Relaxed structures: P-3m1 HfS2(0001) on Fm-3m ZrO2(111)

1 cell of HfS2(0001) on 1 of ZrO2(111), with [1-210] along [10-1]; the film is strained by −1.0% and −1.0% in the plane and +0.8% along its normal. The learned potential PET-MAD placed the film on the substrate, for up to three pairs of terminations. DFT then relaxed up to 6 Å on each side of the interface, with the rest of the substrate held and the rest of the film rigid, and the same atoms of each slab alone.

The strained slab of P-3m1 HfS2(0001) alone (4 Hf and 8 S atoms), relaxed in r2SCAN+rVV10:
12
Lattice="3.5926 0 0 -1.7963 3.1113 0 0 0 34.56" pbc="T T F"
S 3.58 0.008 6.962
Hf -0.012 2.083 8.416
S 1.784 1.048 9.866
S 3.582 0.015 12.842
Hf -0.01 2.09 14.295
S 1.786 1.052 15.749
S 3.582 0.015 18.774
Hf -0.01 2.09 20.228
S 1.786 1.052 21.682
S 3.587 0.009 24.692
Hf -0.001 2.078 26.144
S 1.792 1.047 27.598
